Relaxed crystal structures

Ca3Ta2O8 (P1), relaxed in r2SCAN:
{"group": "P1", "cell": {"a": 5.506, "b": 9.825, "c": 9.718, "alpha": 71.63, "beta": 90.01, "gamma": 90.15}, "sites": [["Ca", "1a", 0.5, 0, 0], ["Ca", "1a", -0.0049, 0.0019, 0.5009], ["Ca", "1a", 0.9787, 0.1588, 0.097], ["Ca", "1a", 0.9872, 0.6486, 0.607], ["Ca", "1a", 0.0163, 0.8486, 0.9085], ["Ca", "1a", 0.0034, 0.3505, 0.3954], ["Ca", "1a", 0.4991, 0.4104, 0.8506], ["Ca", "1a", 0.5124, 0.8973, 0.3405], ["Ca", "1a", 0.4779, 0.1153, 0.6543], ["Ta", "1a", 0.4959, 0.5092, 0.4905], ["Ta", "1a", -0.0059, 0.5063, 0.0074], ["Ta", "1a", -0.0153, 0.2546, 0.7487], ["Ta", "1a", 0.014, 0.7514, 0.2528], ["Ta", "1a", 0.493, 0.2546, 0.2508], ["Ta", "1a", 0.4976, 0.7576, 0.7459], ["O", "1a", 0.1142, 0.8351, 0.3974], ["O", "1a", 0.8808, 0.1689, 0.6069], ["O", "1a", 0.3839, 0.1201, 0.1571], ["O", "1a", 0.6185, 0.8902, 0.8378], ["O", "1a", 0.7009, 0.1972, 0.8672], ["O", "1a", 0.2775, 0.8188, 0.1343], ["O", "1a", 0.6709, 0.8504, 0.5728], ["O", "1a", 0.314, 0.1567, 0.4244], ["O", "1a", 0.8162, 0.9142, 0.1512], ["O", "1a", 0.1667, 0.0882, 0.8578], ["O", "1a", 0.7838, 0.1467, 0.3117], ["O", "1a", 0.2046, 0.8647, 0.6933], ["O", "1a", 0.0795, 0.3689, 0.8868], ["O", "1a", 0.9239, 0.6321, 0.1175], ["O", "1a", 0.4055, 0.6074, 0.6402], ["O", "1a", 0.5829, 0.3942, 0.3678], ["O", "1a", 0.6974, 0.6689, 0.3875], ["O", "1a", 0.2888, 0.3387, 0.6278], ["O", "1a", 0.7028, 0.3745, 0.0769], ["O", "1a", 0.2685, 0.6213, 0.9075], ["O", "1a", 0.7817, 0.4321, 0.6249], ["O", "1a", 0.1829, 0.5689, 0.3931], ["O", "1a", 0.7772, 0.6176, 0.8378], ["O", "1a", 0.1844, 0.3728, 0.1648]]}

Ca2Zr3O8 (Pm), no spin, relaxed in r2SCAN:
{"group": "Pm", "cell": {"a": 7.978, "b": 7.968, "c": 8.014, "beta": 92.18}, "sites": [["Zr", "2c", 0.25, 0.2457, 0.25], ["Zr", "2c", 0.7553, 0.2505, 0.7485], ["Zr", "2c", 0.2597, 0.2502, 0.7426], ["Zr", "2c", 0.7628, 0.2452, 0.25], ["Zr", "1a", 0.0258, 0, 0.9425], ["Ca", "1a", 0.5313, 0, 0.4651], ["Ca", "1a", 0.535, 0, 0.9864], ["Ca", "1b", 0.9955, 0.5, 0.0336], ["Ca", "1b", 0.4853, 0.5, 0.5153], ["Ca", "1b", 0.4684, 0.5, 0.0259], ["Ca", "1b", 0.9696, 0.5, 0.5092], ["O", "1a", 0.2816, 0, 0.833], ["O", "1a", 0.7725, 0, 0.315], ["O", "1a", 0.1671, 0, 0.1676], ["O", "1a", 0.6769, 0, 0.7209], ["O", "1b", 0.7238, 0.5, 0.1696], ["O", "1b", 0.2188, 0.5, 0.6711], ["O", "1b", 0.8341, 0.5, 0.7834], ["O", "1b", 0.3211, 0.5, 0.2777], ["O", "2c", 0.5052, 0.1987, 0.1968], ["O", "2c", 0.0087, 0.1782, 0.7379], ["O", "2c", 0.8291, 0.1741, 1.0024], ["O", "2c", 0.3281, 0.2066, 0.4991], ["O", "2c", 0.5114, 0.3027, 0.8097], ["O", "2c", 0.0093, 0.3189, 0.2918], ["O", "2c", 0.212, 0.3074, 0.996], ["O", "2c", 0.7171, 0.3087, 0.5001]]}

Ca2Zr3O8 (Pm), no spin, relaxed in r2SCAN:
{"group": "Pm", "cell": {"a": 5.774, "b": 15.894, "c": 5.541, "beta": 89.89}, "sites": [["Zr", "2c", -0.0077, 0.122, 0.5003], ["Zr", "2c", 0.5116, 0.121, 0.0131], ["Zr", "2c", 0, 0.3738, 0.5], ["Zr", "2c", 0.5034, 0.3734, -0.003], ["Zr", "1a", 0.0805, 0, 0.9727], ["Ca", "2c", 0.9571, 0.2462, 0.0174], ["Ca", "2c", 0.4438, 0.2512, 0.4848], ["Ca", "1b", 0.0556, 0.5, 0.9864], ["Ca", "1b", 0.5537, 0.5, 0.5088], ["O", "1a", 0.4247, 0, 0.1101], ["O", "1a", 0.9771, 0, 0.3351], ["O", "2c", 0.5451, 0.2457, 0.8888], ["O", "2c", 0.0388, 0.2477, 0.6098], ["O", "1b", 0.4594, 0.5, 0.1015], ["O", "1b", 0.962, 0.5, 0.3928], ["O", "2c", 0.2616, 0.0911, 0.7494], ["O", "2c", 0.8284, 0.0893, 0.8433], ["O", "2c", 0.7092, 0.1599, 0.308], ["O", "2c", 0.2156, 0.1541, 0.2253], ["O", "2c", 0.7, 0.3474, 0.3028], ["O", "2c", 0.2023, 0.3452, 0.1957], ["O", "2c", 0.3041, 0.4014, 0.6927], ["O", "2c", 0.8032, 0.4033, 0.8036]]}

Ca2Hf3O8 (Pm), relaxed in r2SCAN:
{"group": "Pm", "cell": {"a": 5.735, "b": 15.794, "c": 5.512, "beta": 89.87}, "sites": [["Hf", "2c", -0.0077, 0.1215, 0.5003], ["Hf", "2c", 0.5103, 0.1207, 0.0145], ["Hf", "2c", -0.0005, 0.3736, 0.5005], ["Hf", "2c", 0.5027, 0.3733, -0.0025], ["Hf", "1a", 0.0792, 0, 0.9714], ["Ca", "2c", 0.9571, 0.2464, 0.0174], ["Ca", "2c", 0.4445, 0.251, 0.4859], ["Ca", "1b", 0.0538, 0.5, 0.9875], ["Ca", "1b", 0.5519, 0.5, 0.509], ["O", "1a", 0.4241, 0, 0.1101], ["O", "1a", 0.9774, 0, 0.3346], ["O", "2c", 0.5415, 0.2456, 0.8926], ["O", "2c", 0.0348, 0.2473, 0.6068], ["O", "1b", 0.4621, 0.5, 0.0982], ["O", "1b", 0.9646, 0.5, 0.3974], ["O", "2c", 0.2604, 0.0911, 0.7492], ["O", "2c", 0.8264, 0.0889, 0.8421], ["O", "2c", 0.7085, 0.1583, 0.3078], ["O", "2c", 0.2157, 0.1535, 0.2257], ["O", "2c", 0.7009, 0.348, 0.3018], ["O", "2c", 0.2028, 0.3462, 0.1972], ["O", "2c", 0.3025, 0.4002, 0.6942], ["O", "2c", 0.8016, 0.4021, 0.803]]}

Ca2Zr3O8 (Pm), relaxed in r2SCAN:
{"group": "Pm", "cell": {"a": 5.774, "b": 15.894, "c": 5.541, "beta": 89.9}, "sites": [["Zr", "2c", -0.0077, 0.122, 0.5003], ["Zr", "2c", 0.5115, 0.121, 0.0131], ["Zr", "2c", -0.0001, 0.3738, 0.5], ["Zr", "2c", 0.5033, 0.3734, -0.0031], ["Zr", "1a", 0.0803, 0, 0.9727], ["Ca", "2c", 0.957, 0.2462, 0.0174], ["Ca", "2c", 0.4437, 0.2512, 0.4848], ["Ca", "1b", 0.0554, 0.5, 0.9865], ["Ca", "1b", 0.5534, 0.5, 0.5088], ["O", "1a", 0.4245, 0, 0.1102], ["O", "1a", 0.9769, 0, 0.3351], ["O", "2c", 0.5449, 0.2457, 0.8888], ["O", "2c", 0.0387, 0.2477, 0.6097], ["O", "1b", 0.4592, 0.5, 0.1014], ["O", "1b", 0.9618, 0.5, 0.3929], ["O", "2c", 0.2616, 0.0911, 0.7494], ["O", "2c", 0.8283, 0.0893, 0.8433], ["O", "2c", 0.7091, 0.1599, 0.308], ["O", "2c", 0.2155, 0.1541, 0.2253], ["O", "2c", 0.6999, 0.3473, 0.3027], ["O", "2c", 0.2021, 0.3452, 0.1956], ["O", "2c", 0.3041, 0.4014, 0.6925], ["O", "2c", 0.803, 0.4032, 0.8035]]}

Ca2Zr3O8 (P21), relaxed in r2SCAN:
{"group": "P2_1", "cell": {"a": 31.806, "b": 5.535, "c": 5.775, "beta": 90.02}, "sites": [["Zr", "2a", 0.0009, 0.5254, 0.7322], ["Zr", "2a", 0.9374, 0.9843, 0.831], ["Zr", "2a", 0.8786, 0.505, 0.7407], ["Zr", "2a", 0.8787, 0.016, 0.2627], ["Zr", "2a", 0.7524, 0.5028, 0.7486], ["Zr", "2a", 0.7526, 0.002, 0.2518], ["Zr", "2a", 0.6262, 0.502, 0.7501], ["Zr", "2a", 0.6262, 0.0012, 0.2503], ["Zr", "2a", 0.5, 0.5014, 0.75], ["Ca", "2a", 0.8164, 0.0193, 0.7056], ["Ca", "2a", 0.8139, 0.4898, 0.1917], ["Ca", "2a", 0.6893, 0.9881, 0.804], ["Ca", "2a", 0.6896, 0.5151, 0.303], ["Ca", "2a", 0.5632, 0.0163, 0.6968], ["Ca", "2a", 0.5632, 0.4866, 0.1968], ["O", "2a", 0.9841, 0.7815, 0], ["O", "2a", 0.9791, 0.8521, 0.5664], ["O", "2a", 0.939, 0.1189, 0.1797], ["O", "2a", 0.9408, 0.346, 0.7266], ["O", "2a", 0.8934, 0.7511, 0.0145], ["O", "2a", 0.8923, 0.8502, 0.5811], ["O", "2a", 0.8596, 0.3151, 0.456], ["O", "2a", 0.8638, 0.224, 0.9591], ["O", "2a", 0.8162, 0.8944, 0.2928], ["O", "2a", 0.8156, 0.6109, 0.7888], ["O", "2a", 0.7658, 0.308, 0.4478], ["O", "2a", 0.767, 0.1995, 0.9507], ["O", "2a", 0.7386, 0.6974, 0.0517], ["O", "2a", 0.7377, 0.8069, 0.551], ["O", "2a", 0.6894, 0.1079, 0.208], ["O", "2a", 0.6893, 0.395, 0.7093], ["O", "2a", 0.6408, 0.6974, 0.051], ["O", "2a", 0.6407, 0.8061, 0.5513], ["O", "2a", 0.6118, 0.3055, 0.4496], ["O", "2a", 0.6118, 0.1977, 0.9498], ["O", "2a", 0.5631, 0.8936, 0.2919], ["O", "2a", 0.5631, 0.6094, 0.7921], ["O", "2a", 0.5146, 0.3051, 0.4498], ["O", "2a", 0.5146, 0.1977, 0.9497]]}

Ca2Zr3O8 (Pm), relaxed in r2SCAN:
{"group": "Pm", "cell": {"a": 5.766, "b": 7.967, "c": 11.078, "beta": 89.7}, "sites": [["Zr", "2c", 0, 0.2415, 0.25], ["Zr", "2c", 0.0014, 0.2546, 0.7502], ["Zr", "2c", 0.5163, 0.2514, 0.0114], ["Zr", "2c", 0.5145, 0.2436, 0.4958], ["Zr", "1a", 0.0874, 0, 0.9807], ["Ca", "1a", 0.0669, 0, 0.4998], ["Ca", "1a", 0.5544, 0, 0.7574], ["Ca", "1b", 0.9617, 0.5, 0.0169], ["Ca", "1b", 0.977, 0.5, 0.4938], ["Ca", "1b", 0.4453, 0.5, 0.2525], ["Ca", "1b", 0.4494, 0.5, 0.7389], ["O", "1a", 0.4368, 0, 0.0445], ["O", "1a", 0.9888, 0, 0.1629], ["O", "1a", 0.4631, 0, 0.5571], ["O", "1a", 0.9675, 0, 0.7031], ["O", "1b", 0.558, 0.5, 0.4575], ["O", "1b", 0.5546, 0.5, 0.942], ["O", "1b", 0.0389, 0.5, 0.2915], ["O", "1b", 0.0473, 0.5, 0.812], ["O", "2c", 0.2882, 0.1781, 0.8622], ["O", "2c", 0.2927, 0.2133, 0.3582], ["O", "2c", 0.8326, 0.1764, 0.9194], ["O", "2c", 0.8284, 0.2031, 0.4125], ["O", "2c", 0.7127, 0.3207, 0.1526], ["O", "2c", 0.6915, 0.2926, 0.6668], ["O", "2c", 0.2144, 0.3059, 0.1009], ["O", "2c", 0.2097, 0.3079, 0.6074]]}
